Relaxed point defects in Cu2HgSiSe2S2 (C2)

Each is one defect in a periodic cell, named by the atoms that it adds and removes. Nearby atoms may have rearranged, and its site needn't be the most stable one. Unless it was free, the lattice is the bulk crystal's, which may come from another functional.

Se in place of one Si atom (Cu12Hg6S12Se13Si5, charge +2), relaxed in r2SCAN:
48
Lattice="3.3774 -8.4078 4.9871 3.3774 8.4078 4.9871 -5.1453 0 9.9773" pbc="T T T"
S 0.797 1.321 2.011
Cu 1.184 2.806 3.594
Cu 1.176 -2.917 3.66
Se -0.383 -1.254 4.354
Hg 3.325 0.026 4.975
Hg 3.35 5.706 5.032
Se 1.356 1.625 5.736
Se 1.383 -4.053 5.751
Cu -0.316 -0.083 6.396
S 3.849 -1.561 6.979
S -2.095 1.246 7.015
S 3.855 4.074 7.002
Se 2.106 -8.156 7.482
Si 2.096 -2.693 7.48
Si 2.095 2.93 7.478
S 0.339 -1.566 7.984
S 0.33 4.067 7.961
Cu -1.471 -2.829 8.588
Cu 4.499 -0.078 8.571
Cu -1.483 2.793 8.553
Se 2.801 -4.05 9.214
Se -3.139 -1.195 9.249
Se 2.837 1.633 9.227
Hg 0.829 5.71 9.918
Hg 0.74 -5.627 9.973
Hg 0.868 0.024 9.981
Se 4.575 -1.257 10.611
Se -1.207 -3.99 10.704
Se -1.13 1.658 10.668
Cu 3.016 -2.921 11.305
Cu -2.692 -0.01 11.334
Cu 2.992 2.796 11.373
S 1.275 -1.562 12.007
S 1.253 4.116 11.979
Si -0.478 -8.31 12.473
Si -0.475 -2.725 12.469
Si -0.476 2.946 12.468
S -2.228 -1.566 12.937
S 3.391 1.314 12.95
S -2.212 4.11 12.955
Cu 1.728 -0.005 13.613
Se 0.253 -3.985 14.239
Se 0.175 1.665 14.276
Hg -1.705 -5.612 14.962
Se 2.18 -1.192 15.696
Cu 0.509 -2.828 16.353
Cu 0.52 2.793 16.398
S 1.138 1.246 17.932

Se in place of one Si atom (Cu12Hg6S12Se13Si5), loosely relaxed in r2SCAN:
48
Lattice="3.3774 -8.4078 4.9871 3.3774 8.4078 4.9871 -5.1453 0 9.9773" pbc="T T T"
S 0.918 1.309 2.009
Cu 1.213 2.809 3.614
Cu 1.169 -2.915 3.66
Se -0.391 -1.246 4.365
Hg 3.248 0.024 4.969
Hg 3.34 5.755 5.024
Se 1.407 -4.08 5.748
Se 1.319 1.652 5.758
Cu -0.319 -0.084 6.427
S 3.823 -1.559 6.972
S -2.103 1.268 6.999
S 3.844 4.094 6.996
Se 2.109 -8.055 7.484
Si 2.095 -2.727 7.481
Si 2.096 2.954 7.479
S 0.36 -1.567 7.995
S 0.348 4.093 7.966
Cu 4.5 -0.081 8.55
Cu -1.444 -2.836 8.61
Cu -1.433 2.775 8.562
Se 2.779 -4.073 9.218
Se -3.114 -1.179 9.231
Se 2.868 1.658 9.208
Hg 0.704 -5.668 9.856
Hg 0.843 5.76 9.929
Hg 0.942 0.021 9.986
Se 4.585 -1.249 10.608
Se -1.214 -4.019 10.712
Se -1.057 1.652 10.675
Cu 3.016 -2.915 11.305
Cu -2.609 -0.072 11.317
Cu 2.955 2.813 11.347
S 1.26 -1.591 12.007
S 1.237 4.148 11.989
Si -0.476 -8.28 12.471
Si -0.476 -2.753 12.47
Si -0.479 2.967 12.469
S -2.215 -1.597 12.935
S 3.268 1.304 12.942
S -2.203 4.138 12.952
Cu 1.653 -0.071 13.632
Se 0.265 -4.009 14.234
Se 0.101 1.656 14.267
Hg -1.663 -5.659 15.062
Se 2.158 -1.182 15.716
Cu 0.479 -2.833 16.341
Cu 0.476 2.769 16.382
S 1.144 1.26 17.943

Se in place of one Si atom (Cu12Hg6S12Se13Si5, charge -2), loosely relaxed in r2SCAN:
48
Lattice="3.3774 -8.4078 4.9871 3.3774 8.4078 4.9871 -5.1453 0 9.9773" pbc="T T T"
S 1.023 1.352 2.14
Se -1.051 0.59 3.036
Cu 1.152 -2.956 3.618
Cu 1.347 2.982 3.645
Se -0.317 -1.281 4.515
Hg 3.151 0.01 4.904
Hg 3.147 5.964 5.093
Hg 3.429 -5.828 5.159
Se 1.424 -4.093 5.724
Se 1.289 1.69 5.751
Cu -0.301 -0.075 6.579
S 3.794 -1.565 6.879
S 3.836 4.097 6.933
S -2.105 1.272 7.01
Si 2.109 -2.751 7.479
Si 2.095 2.977 7.458
S 0.326 4.109 7.929
S 0.409 -1.586 8.087
Cu 4.482 -0.137 8.475
Cu -1.422 -2.855 8.642
Cu -1.443 2.796 8.576
Se 2.763 -4.107 9.19
Se -3.121 -1.218 9.228
Se 2.891 1.686 9.155
Hg 0.694 -5.83 9.659
Hg 0.848 5.763 9.87
Hg 1.063 0.035 10.092
Se 4.446 -1.159 10.588
Se -1.176 -4.103 10.697
Se -1.019 1.648 10.674
Cu 3.008 -2.912 11.244
Cu -2.612 -0.069 11.273
Cu 2.962 2.859 11.313
S 1.227 -1.674 12.04
S 1.253 4.169 11.977
Si -0.453 -8.303 12.475
Si -0.51 -2.824 12.453
Si -0.47 3 12.46
S 3.205 1.185 12.748
S -2.237 -1.644 12.877
S -2.107 4.261 12.931
Cu 1.578 -0.072 13.593
Se 0.183 -4.075 14.243
Se 0.037 1.643 14.253
Se 2.179 -1.154 15.674
Cu 0.486 -2.801 16.266
Cu 0.472 2.753 16.369
S 1.136 1.216 17.928

Se in place of one Si atom (Cu12Hg6S12Se13Si5, charge -1, atomic moments summing to 0.8 μB), loosely relaxed in r2SCAN:
48
Lattice="3.3774 -8.4078 4.9871 3.3774 8.4078 4.9871 -5.1453 0 9.9773" pbc="T T T"
S 0.978 1.306 1.995
Cu 1.165 -2.952 3.603
Cu 1.278 2.844 3.582
Se -0.376 -1.299 4.415
Hg 3.209 0.005 4.963
Hg 3.197 5.867 5.02
Hg 3.443 -5.719 5.1
Se 1.406 -4.075 5.73
Se 1.303 1.656 5.736
Cu -0.287 -0.11 6.484
S 3.829 4.084 6.939
S 3.82 -1.566 6.959
S -2.099 1.25 6.963
Si 2.108 -2.75 7.486
Si 2.095 2.951 7.458
Se 2.24 -7.803 7.906
S 0.333 4.071 7.948
S 0.387 -1.595 8.045
Cu -1.45 2.752 8.538
Cu -1.449 -2.845 8.595
Cu 4.53 -0.127 8.566
Se 2.775 -4.112 9.202
Se -3.128 -1.21 9.203
Se 2.883 1.658 9.175
Hg 0.619 -5.667 9.805
Hg 0.806 5.75 9.892
Hg 0.997 0.02 10.025
Se -1.245 -4.012 10.714
Se 4.558 -1.167 10.679
Se -1.028 1.647 10.657
Cu 3.072 -2.916 11.266
Cu -2.59 -0.098 11.251
Cu 2.943 2.818 11.303
S 1.263 -1.64 12.01
S 1.237 4.147 11.967
Si -0.464 -8.293 12.453
Si -0.488 -2.767 12.471
Si -0.476 2.97 12.462
S -2.223 -1.601 12.913
S 3.229 1.301 12.898
S -2.159 4.183 12.939
Cu 1.622 -0.072 13.585
Se 0.233 -4.046 14.225
Se 0.068 1.64 14.259
Se 2.147 -1.173 15.686
Cu 0.476 -2.832 16.306
Cu 0.467 2.755 16.37
S 1.148 1.241 17.924

Se in place of one Si atom (Cu12Hg6S12Se13Si5, charge +1, atomic moments summing to 0.8 μB), loosely relaxed in r2SCAN:
48
Lattice="3.3774 -8.4078 4.9871 3.3774 8.4078 4.9871 -5.1453 0 9.9773" pbc="T T T"
S 0.861 1.309 2.001
Cu 1.189 2.804 3.6
Cu 1.166 -2.909 3.664
Se -0.395 -1.234 4.351
Hg 3.293 0.024 4.986
Hg 3.348 5.728 5.025
Se 1.34 1.643 5.749
Se 1.39 -4.055 5.757
Cu -0.322 -0.073 6.412
S 3.837 -1.558 6.987
S -2.106 1.267 7.001
S 3.847 4.087 7.004
Se 2.123 -8.093 7.484
Si 2.092 -2.701 7.486
Si 2.092 2.948 7.483
S 0.341 -1.562 7.986
S 0.329 4.08 7.961
Cu -1.463 -2.831 8.594
Cu 4.492 -0.072 8.574
Cu -1.469 2.784 8.562
Se 2.784 -4.057 9.216
Se -3.132 -1.185 9.237
Se 2.848 1.656 9.227
Hg 0.705 -5.643 9.904
Hg 0.817 5.743 9.91
Hg 0.898 0.026 9.978
Se 4.587 -1.246 10.622
Se -1.216 -3.992 10.71
Se -1.102 1.66 10.679
Cu 3.012 -2.91 11.302
Cu -2.642 -0.053 11.326
Cu 2.972 2.817 11.377
S 1.263 -1.569 12.008
S 1.232 4.142 11.977
Si -0.479 -8.281 12.479
Si -0.479 -2.73 12.47
Si -0.484 2.966 12.47
S -2.223 -1.578 12.949
S 3.305 1.307 12.952
S -2.218 4.127 12.954
Cu 1.671 -0.041 13.641
Se 0.251 -3.992 14.233
Se 0.136 1.674 14.277
Hg -1.695 -5.622 15.005
Se 2.166 -1.184 15.724
Cu 0.486 -2.831 16.342
Cu 0.5 2.786 16.397
S 1.136 1.257 17.945

Se in place of one Si atom (Cu12Hg6S12Se13Si5, charge +1, atomic moments summing to 0.8 μB), relaxed in HSE06:
48
Lattice="3.3774 -8.4078 4.9871 3.3774 8.4078 4.9871 -5.1453 0 9.9773" pbc="T T T"
S 0.764 1.293 1.96
Cu 1.167 -2.905 3.646
Cu 1.17 2.791 3.578
Se -0.466 -1.237 4.3
Hg 3.314 0.048 4.989
Se 1.36 1.639 5.744
Se 1.4 -4.049 5.758
Cu -0.317 -0.062 6.401
S 3.813 -1.549 6.984
S -2.124 1.264 6.982
S 3.815 4.084 6.987
Se 2.116 -8.168 7.485
Si 2.09 -2.704 7.487
Si 2.093 2.926 7.482
S 0.362 -1.553 7.987
S 0.365 4.079 7.976
Cu -1.457 -2.822 8.6
Cu 4.492 -0.065 8.583
Cu -1.452 2.781 8.555
Se 2.773 -4.044 9.218
Se -3.142 -1.176 9.228
Se 2.827 1.648 9.227
Hg 0.768 5.698 9.938
Hg 0.708 -5.584 9.951
Hg 0.874 0.048 9.973
Se -1.219 -3.985 10.733
Se 4.674 -1.245 10.672
Se -1.11 1.652 10.695
Cu 3.019 -2.898 11.322
Cu -2.669 -0.047 11.336
Cu 2.98 2.804 11.395
S 1.239 -1.557 11.977
S 1.223 4.13 11.978
Si -0.481 -8.282 12.475
Si -0.477 -2.721 12.475
Si -0.482 2.95 12.468
S -2.198 -1.564 12.975
S 3.378 1.317 13.005
S -2.207 4.104 12.958
Cu 1.695 -0.034 13.624
Se 0.258 -3.986 14.22
Se 0.144 1.666 14.254
Hg -1.696 -5.568 14.965
Hg -1.739 5.679 14.972
Se 2.173 -1.179 15.725
Cu 0.482 -2.824 16.352
Cu 0.487 2.785 16.399
S 1.154 1.258 17.962

Se in place of one Si atom (Cu12Hg6S12Se13Si5), relaxed in HSE06:
48
Lattice="3.3774 -8.4078 4.9871 3.3774 8.4078 4.9871 -5.1453 0 9.9773" pbc="T T T"
S 0.857 1.299 1.968
Cu 1.166 -2.912 3.644
Cu 1.199 2.805 3.597
Se -0.458 -1.244 4.317
Hg 3.265 0.04 4.97
Hg 3.381 5.719 5
Se 1.424 -4.075 5.75
Se 1.338 1.645 5.757
Cu -0.317 -0.076 6.424
S 3.8 -1.559 6.962
S -2.124 1.268 6.974
S 3.816 4.088 6.977
Se 2.108 -8.125 7.482
Si 2.095 -2.734 7.482
Si 2.096 2.936 7.48
S 0.382 -1.567 8.003
S 0.374 4.086 7.985
Cu -1.447 -2.827 8.612
Cu 4.499 -0.075 8.551
Cu -1.437 2.776 8.556
Se 2.763 -4.066 9.219
Se -3.133 -1.173 9.222
Se 2.849 1.651 9.209
Hg 0.689 -5.631 9.878
Hg 0.805 5.727 9.948
Hg 0.924 0.037 9.983
Se -1.209 -4.009 10.73
Se 4.658 -1.247 10.652
Se -1.047 1.653 10.686
Cu 3.021 -2.906 11.325
Cu -2.61 -0.07 11.323
Cu 2.971 2.81 11.366
S 1.238 -1.579 11.983
S 1.226 4.139 11.984
Si -0.476 -8.279 12.471
Si -0.475 -2.745 12.47
Si -0.479 2.96 12.47
S -2.195 -1.587 12.96
S 3.327 1.298 12.986
S -2.192 4.129 12.955
Cu 1.656 -0.068 13.628
Se 0.259 -4 14.215
Se 0.091 1.656 14.255
Hg -1.649 -5.623 15.038
Se 2.176 -1.178 15.724
Cu 0.481 -2.824 16.339
Cu 0.477 2.772 16.388
S 1.165 1.262 17.965

Se in place of one Si atom (Cu12Hg6S12Se13Si5, charge -1, atomic moments summing to 0.7 μB), relaxed in HSE06:
48
Lattice="3.3774 -8.4078 4.9871 3.3774 8.4078 4.9871 -5.1453 0 9.9773" pbc="T T T"
S 0.928 1.297 1.977
Cu 1.165 -2.945 3.593
Cu 1.269 2.842 3.581
Se -0.42 -1.294 4.385
Hg 3.218 0.027 4.97
Hg 3.223 5.847 5.004
Se 1.427 -4.073 5.734
Se 1.312 1.651 5.753
Cu -0.3 -0.101 6.476
S 3.797 -1.573 6.939
S -2.126 1.262 6.942
S 3.799 4.086 6.926
Si 2.104 -2.754 7.485
Si 2.095 2.937 7.467
Se 2.252 -7.871 7.877
S 0.359 4.075 7.963
S 0.411 -1.581 8.052
Cu -1.449 2.757 8.539
Cu -1.439 -2.842 8.586
Cu 4.531 -0.13 8.558
Se 2.746 -4.12 9.192
Se -3.144 -1.214 9.185
Se 2.877 1.647 9.175
Hg 0.596 -5.636 9.819
Hg 0.788 5.736 9.904
Hg 0.988 0.039 10.029
Se -1.248 -4 10.734
Se 4.602 -1.167 10.694
Se -1.028 1.64 10.675
Cu 3.074 -2.911 11.267
Cu -2.601 -0.108 11.258
Cu 2.969 2.812 11.32
S 1.246 -1.631 11.99
S 1.227 4.135 11.953
Si -0.465 -8.29 12.455
Si -0.487 -2.76 12.474
Si -0.477 2.963 12.459
S -2.2 -1.592 12.946
S 3.29 1.298 12.94
S -2.147 4.174 12.95
Cu 1.636 -0.068 13.581
Se 0.223 -4.04 14.21
Se 0.058 1.637 14.243
Hg -1.693 -5.691 15.068
Se 2.168 -1.168 15.696
Cu 0.482 -2.829 16.305
Cu 0.457 2.753 16.373
S 1.167 1.243 17.945

Se in place of one Si atom (Cu12Hg6S12Se13Si5, charge -2), relaxed in HSE06:
48
Lattice="3.3774 -8.4078 4.9871 3.3774 8.4078 4.9871 -5.1453 0 9.9773" pbc="T T T"
S 0.993 1.347 2.119
Se -0.998 0.567 3.045
Cu 1.153 -2.955 3.602
Cu 1.344 2.989 3.638
Se -0.34 -1.267 4.5
Hg 3.152 0.037 4.913
Hg 3.149 5.963 5.073
Hg 3.441 -5.801 5.154
Se 1.441 -4.104 5.726
Se 1.292 1.687 5.759
Cu -0.301 -0.066 6.596
S 3.766 -1.579 6.85
S 3.799 4.099 6.913
S -2.135 1.278 6.964
Si 2.103 -2.764 7.473
Si 2.095 2.962 7.464
S 0.355 4.107 7.951
S 0.431 -1.593 8.104
Cu 4.488 -0.152 8.466
Cu -1.427 -2.858 8.626
Cu -1.443 2.786 8.559
Se 2.888 1.664 9.15
Se 2.717 -4.145 9.164
Se -3.144 -1.22 9.203
Hg 0.633 -5.768 9.692
Hg 0.837 5.767 9.87
Hg 1.062 0.037 10.088
Se 4.467 -1.166 10.601
Se -1.193 -4.074 10.722
Se -0.994 1.641 10.677
Cu 3.011 -2.928 11.232
Cu -2.611 -0.076 11.261
Cu 2.975 2.838 11.327
S 1.236 4.157 11.947
S 1.224 -1.665 12.029
Si -0.456 -8.297 12.473
Si -0.508 -2.807 12.465
Si -0.47 2.989 12.454
S 3.271 1.206 12.832
S -2.219 -1.621 12.906
S -2.08 4.256 12.945
Cu 1.593 -0.06 13.6
Se 0.175 -4.077 14.223
Se 0.017 1.645 14.243
Se 2.197 -1.159 15.695
Cu 0.488 -2.811 16.271
Cu 0.463 2.754 16.38
S 1.159 1.223 17.957

Se in place of one Si atom (Cu12Hg6S12Se13Si5, charge +2), relaxed in HSE06:
48
Lattice="3.3774 -8.4078 4.9871 3.3774 8.4078 4.9871 -5.1453 0 9.9773" pbc="T T T"
S 0.542 1.327 1.974
Cu 1.181 -2.905 3.643
Cu 1.158 2.767 3.584
Se -0.474 -1.301 4.349
Se 1.381 1.616 5.74
Se 1.36 -4.002 5.774
Cu -0.299 -0.067 6.386
S 3.838 -1.535 6.969
S -2.11 1.239 6.994
S 3.831 4.065 6.996
Se 2.098 -8.302 7.478
Si 2.096 -2.641 7.478
Si 2.096 2.912 7.481
S 0.35 -1.541 7.991
S 0.355 4.057 7.967
Cu -1.464 -2.822 8.593
Cu 4.486 -0.064 8.58
Cu -1.461 2.77 8.563
Se 2.827 -3.996 9.192
Se -3.155 -1.179 9.241
Se 2.811 1.62 9.224
Hg 0.81 0.069 9.972
Hg 0.728 5.586 9.993
Hg 0.815 -5.466 10.123
Se 4.658 -1.313 10.612
Se -1.217 -3.961 10.738
Se -1.192 1.622 10.707
Cu 3.002 -2.909 11.325
Cu -2.848 0.003 11.374
Cu 3.022 2.751 11.387
S 1.256 -1.525 11.967
S 1.254 4.057 12.002
Si -0.477 -8.303 12.472
Si -0.477 -2.661 12.47
Si -0.476 2.892 12.469
S -2.21 4.052 12.935
S -2.214 -1.531 12.975
S 3.648 1.319 12.995
Cu 1.886 0.007 13.575
Se 0.263 -3.958 14.203
Se 0.238 1.63 14.237
Hg -1.776 -5.46 14.809
Hg -1.689 5.586 14.937
Hg -1.766 0.07 14.958
Se 2.198 -1.183 15.706
Cu 0.501 -2.824 16.35
Cu 0.5 2.772 16.384
S 1.153 1.238 17.948
